Relaxed structures: Cmc21 Bi2SiO5(110) on I-42d ZnGeP2(110)

2 cells of Bi2SiO5(110) on 2 of ZnGeP2(110), with [1-10] along [1-10]; the film is strained by +0.6% and −4.5% in the plane and +2.0% along its normal. The learned potential PET-MAD placed the film on the substrate, for up to three pairs of terminations. DFT then relaxed up to 6 Å on each side of the interface, with the rest of the substrate held and the rest of the film rigid, and the same atoms of each slab alone.

The interface (32 Bi, 24 Ge, 80 O, 48 P, 16 Si and 24 Zn atoms), relaxed in r2SCAN+rVV10:
224
Lattice="4.4856 6.2368 0 -8.6715 6.2368 0 0 0 57.6" pbc="T T F"
P -5.488 8.637 7.05
P 1.09 8.637 7.05
P -7.687 5.587 7.288
P -1.108 5.587 7.288
Zn -1.378 3.268 7.755
Ge -5.652 6.553 7.775
Ge 0.927 6.553 7.775
Zn -3.471 9.505 7.755
Zn -6.385 9.316 9.186
Zn 0.194 9.316 9.186
P 0.045 2.339 9.338
P -4.31 5.442 9.28
P 2.269 5.442 9.28
Ge -2.125 6.244 9.277
Ge 4.454 6.244 9.277
P -2.048 8.576 9.338
P -3.247 2.358 11.221
Ge -1.044 3.129 11.234
P -1.039 5.459 11.212
Zn -5.397 6.234 11.241
Zn 1.181 6.234 11.241
P -5.34 8.594 11.221
Ge -3.137 9.366 11.234
P -3.132 11.696 11.212
Zn 0 0 13.147
P 0.047 2.352 13.131
Ge -4.336 3.118 13.147
Ge 2.243 3.118 13.147
Zn -2.093 6.237 13.147
P -2.046 8.589 13.131
P -4.308 5.444 13.163
P 2.271 5.444 13.163
Zn -1.046 3.118 15.067
P -7.578 5.47 15.084
P -1 5.47 15.084
Ge -5.382 6.237 15.067
Ge 1.196 6.237 15.067
P -5.354 8.562 15.051
P 1.224 8.563 15.051
Zn -3.139 9.355 15.067
Ge 0 0 16.988
P 0.028 2.326 17.004
Zn -4.336 3.118 16.988
Zn 2.243 3.118 16.988
P -4.289 5.47 16.972
P 2.29 5.47 16.972
Ge -2.093 6.237 16.988
P -2.065 8.562 17.004
P -3.242 2.352 18.925
Ge -1.046 3.118 18.909
P -1.018 5.444 18.893
Zn -5.382 6.237 18.909
Zn 1.196 6.237 18.909
P -5.335 8.589 18.925
Ge -3.139 9.355 18.909
P -3.111 11.681 18.893
Zn 0 0 20.829
P 0.047 2.352 20.813
Ge -4.336 3.118 20.829
Ge 2.243 3.118 20.829
P -4.308 5.444 20.845
P 2.271 5.444 20.845
Zn -2.093 6.237 20.829
P -2.046 8.589 20.813
Zn -1.046 3.118 22.75
Ge -5.382 6.237 22.75
Ge 1.196 6.237 22.75
P -5.354 8.562 22.734
P 1.224 8.563 22.734
Zn -3.139 9.355 22.75
P -7.578 5.47 22.766
P -1 5.47 22.766
P 2.292 5.488 24.626
P -2.025 8.55 24.629
P 0.006 2.348 24.711
Zn -4.282 3.094 24.73
Zn 2.211 3.134 24.659
P -4.289 5.446 24.654
Ge -2.11 6.217 24.688
Ge -8.649 6.26 24.695
Zn 1.056 6.29 26.426
Ge -3.198 9.361 26.447
P -7.526 5.455 26.605
Zn -5.268 6.206 26.642
P -5.362 8.534 26.556
Ge -0.965 3.142 26.687
P -1.093 5.467 26.658
P -3.195 2.391 26.764
P 2.275 5.325 28.122
P -1.994 8.502 28.221
Zn -0.141 0.134 28.385
Ge -4.457 3.428 28.461
Ge -6.362 9.314 28.516
P 0.04 2.454 28.698
P -4.415 5.666 28.755
Zn -2.085 6.105 28.816
O -5.184 8.85 29.884
O 0.281 8.946 30.164
Bi -3.206 9.694 30.224
O -0.739 5.837 30.291
Bi 1.379 6.402 30.251
O -4.382 12.005 30.333
O 1.417 4.567 31.3
O -7.247 7.757 31.279
O -3.095 7.844 31.253
O -2.965 4.744 31.491
Bi -5.093 7.021 31.496
Si -3.934 3.5 31.564
Bi -0.707 4.048 31.573
Si -8.306 6.611 31.573
O -5.394 3.985 32.186
O -0.935 1.018 32.363
O -7.562 5.512 32.596
O 1.185 8.574 32.566
Bi 2.746 4.231 33.043
Bi -1.664 7.355 32.953
Si -2.048 10.693 33.325
Si 2.278 7.619 33.362
O -1.15 5.205 33.471
O -5.56 8.269 33.481
O 1.595 6.209 33.683
O -2.808 9.331 33.663
O 0.893 3.574 33.779
O -3.462 6.666 33.755
O -1.606 2.178 34.603
O -5.826 5.181 34.555
Bi 0.894 1.548 34.713
Bi -3.444 4.629 34.718
Bi 0.147 5.093 35.218
Bi -4.197 8.173 35.201
O -1.102 7.334 35.37
O -5.455 10.428 35.399
O -1.822 4.497 36.237
O -6.158 7.616 36.237
O 0.339 2.892 36.331
O -3.997 6.01 36.331
O -4.141 3.152 36.432
O -8.477 6.27 36.432
Si -0.643 8.16 36.67
Si -4.979 11.279 36.67
Bi -1.75 2.474 37.023
Bi -6.086 5.592 37.023
O 2.364 5.644 37.455
O -1.972 8.762 37.455
O 0.149 7.137 37.714
O -4.187 10.256 37.714
Bi 1.7 2.72 38.156
Bi -2.636 5.838 38.156
Si 1.152 6.086 38.506
Si -3.184 9.204 38.506
O -2.355 3.715 38.849
O 0.331 4.742 38.761
O -6.691 6.834 38.849
O -4.005 7.861 38.761
O -0.221 2.127 38.942
O -4.557 5.245 38.942
O 1.804 6.818 39.772
O -2.532 9.936 39.772
Bi 4.3 6.305 39.951
Bi -0.036 9.424 39.951
Bi -0.897 3.673 40.472
Bi -5.233 6.791 40.472
O -2.136 5.864 40.639
O -6.472 8.982 40.639
O -2.858 3.058 41.481
O -7.194 6.176 41.481
O -0.696 1.452 41.574
O -5.032 4.57 41.574
O -0.691 7.949 41.676
O -5.027 11.067 41.676
Si -1.679 6.721 41.914
Si -6.015 9.839 41.914
Bi 1.7 7.271 42.266
Bi -2.636 10.389 42.266
O 1.328 4.204 42.699
O -3.007 7.322 42.699
O -0.886 5.698 42.957
O -5.222 8.816 42.957
Bi 0.665 1.28 43.4
Bi -3.671 4.399 43.4
Si 0.117 4.646 43.749
Si -4.219 7.765 43.749
O -0.705 3.302 44.004
O -5.041 6.421 44.004
O 1.095 8.512 44.092
O -3.241 11.631 44.092
O 3.229 6.924 44.185
O -1.107 10.042 44.185
O 0.768 5.378 45.015
O -3.568 8.496 45.015
Bi 3.281 4.894 45.152
Bi -1.054 8.012 45.152
Bi -1.978 2.178 45.736
Bi -6.314 5.296 45.736
O -3.354 4.141 45.918
O -7.689 7.26 45.918
O -1.617 6.06 46.351
O -5.952 9.178 46.351
O 0.559 7.769 46.681
O -3.776 10.888 46.681
O 2.678 6.081 46.919
O -1.658 9.2 46.919
Si -2.733 5.126 47.011
Si -7.069 8.245 47.011
Bi 0.397 5.807 47.377
Bi -3.939 8.925 47.377
O 0.376 2.884 47.652
O -3.96 6.002 47.652
O -1.916 4.251 48.172
O -6.252 7.37 48.172
Si -0.838 3.138 48.775
Bi 3.788 6.021 48.767
Si -5.173 6.256 48.775
Bi -0.548 9.139 48.767
O -0.978 6.908 48.907
O -5.314 10.027 48.907
O -1.655 1.8 48.968
O -5.991 4.918 48.968
O -0.037 3.775 50.022
O -4.373 6.893 50.022
O 2.126 5.762 50.13
O -2.21 8.881 50.13
Bi 2.052 3.777 50.536
Bi -2.284 6.895 50.536

The strained slab of Cmc21 Bi2SiO5(110) alone (32 Bi, 80 O and 16 Si atoms), relaxed in r2SCAN+rVV10:
128
Lattice="4.4856 6.2368 0 -8.6715 6.2368 0 0 0 34.56" pbc="T T F"
Bi 0.766 6.599 6.978
Bi -3.571 9.717 6.975
O -1.085 5.913 7.417
O -5.422 9.028 7.409
O 0.117 8.596 7.46
O -4.222 11.713 7.462
O -3.015 4.513 8.557
O 1.182 5.345 8.59
O -7.354 7.633 8.552
O -3.157 8.463 8.587
Si -4.021 3.305 8.719
Si -8.358 6.424 8.718
Bi -0.806 4.227 8.754
Bi -5.146 7.345 8.751
O -1.087 0.844 9.329
O -5.423 3.961 9.328
O 1.091 8.452 9.822
O -3.242 11.574 9.821
Bi 2.654 4.406 10.105
Bi -1.685 7.524 10.101
Si 2.31 7.587 10.486
Si -2.025 10.704 10.485
O -1.219 5.266 10.586
O -5.557 8.383 10.584
O 0.848 3.631 10.814
O -3.489 6.748 10.812
O 1.786 6.227 11.146
O -2.554 9.345 11.142
O -1.456 2.27 11.576
O -5.792 5.385 11.577
Bi 0.864 1.583 11.756
Bi -3.472 4.701 11.755
Bi 0.098 5.091 12.349
Bi -4.237 8.207 12.347
O -1.108 7.291 12.467
O -5.443 10.408 12.468
O -1.849 4.503 13.308
O -6.185 7.621 13.308
O 0.313 2.897 13.402
O -4.023 6.015 13.402
O -4.168 3.157 13.503
O -8.504 6.276 13.503
Si -0.67 8.165 13.741
Si -5.006 11.284 13.741
Bi -1.777 2.479 14.094
Bi -6.112 5.598 14.094
O 2.337 5.649 14.526
O -1.998 8.767 14.526
O 0.122 7.143 14.785
O -4.213 10.261 14.785
Bi 1.674 2.725 15.227
Bi -2.662 5.843 15.227
Si 1.125 6.091 15.576
Si -3.21 9.21 15.576
O 0.304 4.747 15.832
O -4.032 7.866 15.832
O -2.381 3.721 15.919
O -6.717 6.839 15.919
O -0.247 2.132 16.013
O -4.583 5.25 16.013
O 1.777 6.823 16.843
O -2.559 9.941 16.843
Bi 4.273 6.31 17.022
Bi -0.063 9.429 17.022
Bi -0.924 3.678 17.543
Bi -5.26 6.796 17.543
O -2.163 5.869 17.71
O -6.498 8.987 17.71
O -0.723 1.457 18.645
O -2.885 3.063 18.552
O -5.059 4.575 18.645
O -7.22 6.181 18.552
O -0.718 7.954 18.747
O -5.054 11.073 18.747
Si -1.705 6.726 18.984
Si -6.041 9.844 18.984
Bi 1.673 7.276 19.337
Bi -2.662 10.395 19.337
O 1.302 4.209 19.769
O -3.034 7.328 19.769
O -0.913 5.703 20.028
O -5.249 8.821 20.028
Bi 0.638 1.285 20.471
Bi -3.698 4.404 20.471
Si 0.09 4.652 20.82
Si -4.246 7.77 20.82
O -0.732 3.308 21.075
O -5.067 6.426 21.075
O 1.069 8.518 21.163
O -3.267 11.636 21.163
O 3.203 6.929 21.256
O -1.133 10.047 21.256
O 0.742 5.383 22.086
O -3.594 8.502 22.086
Bi 3.255 4.899 22.223
Bi -1.081 8.017 22.223
Bi -2.005 2.183 22.807
Bi -6.341 5.301 22.807
O -3.38 4.147 22.989
O -7.716 7.265 22.989
O -1.643 6.065 23.422
O -5.979 9.184 23.422
O 0.533 7.775 23.752
O -3.803 10.893 23.752
O 2.651 6.086 23.99
O -1.685 9.205 23.99
Si -2.76 5.131 24.082
Si -7.095 8.25 24.082
Bi 0.37 5.812 24.448
Bi -3.966 8.93 24.448
O 0.349 2.889 24.723
O -3.986 6.008 24.723
O -1.942 4.257 25.242
O -6.278 7.375 25.242
Si -0.864 3.143 25.846
Bi 3.761 6.026 25.838
Si -5.2 6.262 25.846
Bi -0.575 9.145 25.838
O -1.682 1.805 26.039
O -6.018 4.923 26.039
O -1.005 6.913 25.977
O -5.34 10.032 25.977
O -0.064 3.78 27.093
O -4.4 6.899 27.093
O 2.099 5.768 27.201
O -2.236 8.886 27.201
Bi 2.025 3.782 27.607
Bi -2.31 6.9 27.607
